Relaxed structures: Fm-3m PbS(100) on Cmc21 Al4CO4(010)

6 cells of PbS(100) on 2 of Al4CO4(010), with [001] along [100]; the film is strained by +1.8% and −3.6% in the plane and +0.5% along its normal. The learned potential PET-MAD placed the film on the substrate, for up to three pairs of terminations. DFT then relaxed up to 6 Å on each side of the interface, with the rest of the substrate held and the rest of the film rigid, and the same atoms of each slab alone.

The interface (80 Al, 20 C, 80 O, 48 Pb and 48 S atoms), relaxed in r2SCAN+rVV10:
276
Lattice="5.7319 0 0 0 18.1464 0 0 0 57.6" pbc="T T F"
O 2.862 0.694 6.598
O 2.862 9.767 6.598
C 5.728 2.744 7.112
C 5.728 11.818 7.112
Al 1.529 1.727 7.377
Al 4.195 1.728 7.376
Al 1.529 10.8 7.377
Al 4.195 10.801 7.376
Al 2.863 8.577 8.052
Al 2.863 17.65 8.052
O 2.862 2.646 8.207
O 2.862 11.72 8.207
Al 0.001 4.031 8.419
Al 0.001 13.104 8.419
O 1.36 0.247 8.479
O 4.367 0.248 8.478
O 1.36 9.32 8.479
O 4.367 9.321 8.478
O 2.864 7.087 9.029
O 2.864 16.16 9.029
O 1.375 4.737 9.32
O 4.356 4.735 9.321
O 1.375 13.81 9.32
O 4.356 13.808 9.321
Al 5.729 9.025 9.487
Al 5.729 18.098 9.487
Al 2.865 3.7 9.596
Al 2.865 12.773 9.596
Al 1.549 6.362 10.104
Al 4.18 6.361 10.104
Al 1.549 15.436 10.104
Al 4.18 15.434 10.104
O 5.731 1.394 10.538
C 5.729 7.387 10.503
O 5.731 10.467 10.538
C 5.729 16.46 10.503
O 2.864 5.92 11.311
O 2.864 14.994 11.311
C 2.865 2.945 11.391
C 2.865 12.019 11.391
Al 1.32 1.898 11.683
Al 4.411 1.9 11.684
Al 1.32 10.971 11.683
Al 4.411 10.973 11.684
Al 0 8.337 12.204
Al 0 17.41 12.204
O 1.462 0.299 12.507
O 4.27 0.299 12.507
Al 2.866 4.527 12.549
O 1.462 9.372 12.507
O 4.27 9.372 12.507
Al 2.866 13.601 12.549
O 0 2.708 12.57
O 0 11.781 12.57
O 1.462 4.835 13.627
O 4.27 4.835 13.627
O 0 7.245 13.564
Al 2.866 9.064 13.586
O 1.462 13.909 13.627
O 4.27 13.909 13.627
O 0 16.318 13.564
Al 2.866 18.137 13.586
Al 0 3.8 13.931
Al 0 12.874 13.931
Al 1.311 6.432 14.468
Al 4.421 6.432 14.468
Al 1.311 15.505 14.468
Al 4.421 15.505 14.468
O 2.866 1.405 14.716
C 2.866 7.48 14.724
O 2.866 10.479 14.716
C 2.866 16.553 14.724
C 0 2.943 15.661
O 0 5.942 15.669
C 0 12.017 15.661
O 0 15.015 15.669
Al 1.555 1.895 15.916
Al 4.177 1.895 15.916
Al 1.555 10.968 15.916
Al 4.177 10.968 15.916
Al 2.866 8.337 16.454
Al 2.866 17.41 16.454
O 1.404 0.299 16.757
O 4.327 0.299 16.757
O 2.866 2.708 16.82
Al 0 4.527 16.799
O 1.404 9.372 16.757
O 4.327 9.372 16.757
O 2.866 11.781 16.82
Al 0 13.601 16.799
O 2.866 7.245 17.814
Al 0 9.064 17.836
O 2.866 16.318 17.814
Al 0 18.137 17.836
O 1.404 4.835 17.877
O 4.327 4.835 17.877
O 1.404 13.909 17.877
O 4.327 13.909 17.877
Al 2.866 3.8 18.181
Al 2.866 12.874 18.181
Al 1.555 6.432 18.718
Al 4.177 6.432 18.718
Al 1.555 15.505 18.718
Al 4.177 15.505 18.718
O 0 1.405 18.966
C 0 7.48 18.974
O 0 10.479 18.966
C 0 16.553 18.974
C 2.866 2.943 19.911
O 2.866 5.942 19.919
C 2.866 12.017 19.911
O 2.866 15.015 19.919
Al 1.311 1.895 20.166
Al 4.421 1.895 20.166
Al 1.311 10.968 20.166
Al 4.421 10.968 20.166
Al 0 8.337 20.703
Al 0 17.41 20.703
O 1.462 0.299 21.007
O 4.27 0.299 21.007
Al 2.866 4.527 21.049
O 1.462 9.372 21.007
O 4.27 9.372 21.007
Al 2.866 13.601 21.049
O 0 2.708 21.07
O 0 11.781 21.07
O 1.462 4.835 22.127
O 4.27 4.835 22.127
O 0 7.245 22.064
Al 2.866 9.064 22.086
O 1.462 13.909 22.127
O 4.27 13.909 22.127
O 0 16.318 22.064
Al 2.866 18.137 22.086
Al 0.003 3.78 22.446
Al 5.729 12.867 22.421
Al 1.321 6.425 22.961
Al 4.43 6.415 22.973
Al 1.311 15.509 22.959
Al 4.405 15.518 22.951
C 2.878 7.481 23.217
O 2.866 1.394 23.251
O 2.861 10.49 23.285
C 2.856 16.555 23.269
C 5.711 11.971 24.138
O 5.717 15.036 24.107
C 0.014 2.869 24.152
O 0.023 5.908 24.15
Al 1.579 1.857 24.488
Al 4.172 1.855 24.47
Al 1.537 10.947 24.479
Al 4.155 10.96 24.505
Al 2.9 8.28 24.974
Al 2.83 17.294 25.086
Al 5.649 13.608 25.164
O 1.366 0.229 25.305
O 4.303 0.22 25.276
Al 0.068 4.458 25.27
O 1.416 9.322 25.254
O 4.365 9.344 25.29
O 2.889 2.613 25.455
O 2.822 11.685 25.547
Al 0.041 8.668 26.134
O 4.234 13.927 26.107
O 1.224 13.925 26.231
Al 5.685 17.745 26.158
O 1.485 4.707 26.302
O 4.432 4.732 26.331
O 2.987 7.162 26.287
Al 2.739 13.145 26.54
O 2.758 16.237 26.491
Al 2.968 3.804 26.816
Al 1.666 6.275 27.168
Al 4.303 6.322 27.228
Al 4.1 15.291 27.327
C 0.143 7.358 27.42
Al 1.443 15.384 27.429
C 5.592 16.452 27.482
O 2.758 14.199 28.039
O 2.98 5.605 28.191
S 3.215 2.458 28.641
Pb 0.846 7.908 29.816
S 5.282 14.173 29.813
Pb 5.235 16.92 29.826
Pb 0.785 2.124 29.869
S 0.351 4.722 29.903
S 1.161 10.697 29.909
S 2.379 16.537 29.968
Pb 4.189 10.863 30.145
Pb 3.433 4.845 30.327
S 3.926 8.101 30.28
Pb 2.114 13.828 30.448
S 1.474 2.077 32.664
Pb 1.652 17.063 32.835
Pb 1.335 10.864 32.915
S 4.217 11.124 32.926
Pb 1.233 5.06 33.078
Pb 4.143 7.981 33.064
S 1.284 8.059 33.134
Pb 4.454 14.168 33.121
Pb 4.308 1.91 33.234
S 1.465 14.214 33.247
S 4.364 17.157 33.234
S 4.253 4.984 33.285
Pb 1.417 1.995 36.052
S 4.282 1.995 36.052
S 1.417 5.019 36.052
Pb 4.282 5.019 36.052
Pb 1.417 8.044 36.052
S 4.282 8.044 36.052
S 1.417 11.068 36.052
Pb 4.282 11.068 36.052
Pb 1.417 14.092 36.052
S 4.282 14.092 36.052
S 1.417 17.117 36.052
Pb 4.282 17.117 36.052
S 1.417 1.995 39.039
Pb 4.282 1.995 39.039
Pb 1.417 5.019 39.039
S 4.282 5.019 39.039
S 1.417 8.044 39.039
Pb 4.282 8.044 39.039
Pb 1.417 11.068 39.039
S 4.282 11.068 39.039
S 1.417 14.092 39.039
Pb 4.282 14.092 39.039
Pb 1.417 17.117 39.039
S 4.282 17.117 39.039
Pb 1.417 1.995 42.026
S 4.282 1.995 42.026
S 1.417 5.019 42.026
Pb 4.282 5.019 42.026
Pb 1.417 8.044 42.026
S 4.282 8.044 42.026
S 1.417 11.068 42.026
Pb 4.282 11.068 42.026
Pb 1.417 14.092 42.026
S 4.282 14.092 42.026
S 1.417 17.117 42.026
Pb 4.282 17.117 42.026
S 1.417 1.995 45.014
Pb 4.282 1.995 45.014
Pb 1.417 5.019 45.014
S 4.282 5.019 45.014
S 1.417 8.044 45.014
Pb 4.282 8.044 45.014
Pb 1.417 11.068 45.014
S 4.282 11.068 45.014
S 1.417 14.092 45.014
Pb 4.282 14.092 45.014
Pb 1.417 17.117 45.014
S 4.282 17.117 45.014
Pb 1.42 1.991 48.119
Pb 4.286 5.016 48.119
Pb 1.42 8.04 48.119
Pb 4.286 11.064 48.119
Pb 1.42 14.089 48.119
Pb 4.286 17.113 48.119
S 4.288 1.979 48.173
S 1.422 5.004 48.173
S 4.288 8.028 48.173
S 1.422 11.052 48.173
S 4.288 14.077 48.173
S 1.422 17.101 48.173
S 1.421 1.968 50.901
S 4.287 4.992 50.901
S 1.421 8.017 50.901
S 4.287 11.041 50.901
S 1.421 14.065 50.901
S 4.287 17.09 50.901
Pb 4.284 2.002 50.963
Pb 1.417 5.027 50.963
Pb 4.284 8.051 50.963
Pb 1.417 11.075 50.963
Pb 4.284 14.1 50.963
Pb 1.417 17.124 50.963

The strained slab of Fm-3m PbS(100) alone (48 Pb and 48 S atoms), relaxed in r2SCAN+rVV10:
96
Lattice="5.7319 0 0 0 18.1464 0 0 0 34.56" pbc="T T F"
Pb 1.435 1.883 6.876
S 4.297 1.851 6.926
Pb 4.299 5.048 6.878
S 1.437 5.077 6.926
Pb 1.436 7.932 6.878
S 4.299 7.901 6.93
S 1.437 11.126 6.924
Pb 4.299 11.099 6.877
Pb 1.437 13.982 6.876
S 4.3 13.95 6.928
Pb 4.298 17.147 6.879
S 1.436 17.177 6.926
S 1.435 1.941 9.676
Pb 4.301 1.948 9.721
Pb 1.436 4.991 9.721
S 4.302 4.991 9.677
S 1.435 7.989 9.678
Pb 4.301 7.996 9.724
Pb 1.435 11.039 9.72
S 4.301 11.04 9.677
S 1.435 14.039 9.677
Pb 4.301 14.047 9.722
Pb 1.434 17.089 9.722
S 4.3 17.09 9.678
Pb 1.433 1.963 12.801
S 4.299 1.963 12.801
S 1.433 4.987 12.801
Pb 4.299 4.987 12.801
Pb 1.433 8.012 12.801
S 4.299 8.012 12.801
S 1.433 11.036 12.801
Pb 4.299 11.036 12.801
Pb 1.433 14.06 12.801
S 4.299 14.06 12.801
S 1.433 17.085 12.801
Pb 4.299 17.085 12.801
S 1.433 1.963 15.788
Pb 4.299 1.963 15.788
Pb 1.433 4.987 15.788
S 4.299 4.987 15.788
S 1.433 8.012 15.788
Pb 4.299 8.012 15.788
Pb 1.433 11.036 15.788
S 4.299 11.036 15.788
S 1.433 14.06 15.788
Pb 4.299 14.06 15.788
Pb 1.433 17.085 15.788
S 4.299 17.085 15.788
Pb 1.433 1.963 18.776
S 4.299 1.963 18.776
S 1.433 4.987 18.776
Pb 4.299 4.987 18.776
Pb 1.433 8.012 18.776
S 4.299 8.012 18.776
S 1.433 11.036 18.776
Pb 4.299 11.036 18.776
Pb 1.433 14.06 18.776
S 4.299 14.06 18.776
S 1.433 17.085 18.776
Pb 4.299 17.085 18.776
S 1.433 1.963 21.763
Pb 4.299 1.963 21.763
Pb 1.433 4.987 21.763
S 4.299 4.987 21.763
S 1.433 8.012 21.763
Pb 4.299 8.012 21.763
Pb 1.433 11.036 21.763
S 4.299 11.036 21.763
S 1.433 14.06 21.763
Pb 4.299 14.06 21.763
Pb 1.433 17.085 21.763
S 4.299 17.085 21.763
S 4.304 1.947 24.922
Pb 1.436 1.959 24.869
S 1.438 4.972 24.922
Pb 4.302 4.984 24.869
Pb 1.436 8.008 24.869
S 4.304 7.996 24.922
S 1.438 11.02 24.922
Pb 4.302 11.032 24.869
S 4.304 14.045 24.922
Pb 1.436 14.057 24.869
S 1.438 17.069 24.922
Pb 4.302 17.081 24.869
S 1.437 1.936 27.651
Pb 4.3 1.97 27.712
Pb 1.434 4.995 27.712
S 4.303 4.96 27.651
S 1.437 7.984 27.651
Pb 4.3 8.019 27.712
Pb 1.434 11.043 27.712
S 4.303 11.009 27.651
S 1.437 14.033 27.651
Pb 4.3 14.068 27.712
Pb 1.434 17.092 27.712
S 4.303 17.058 27.651
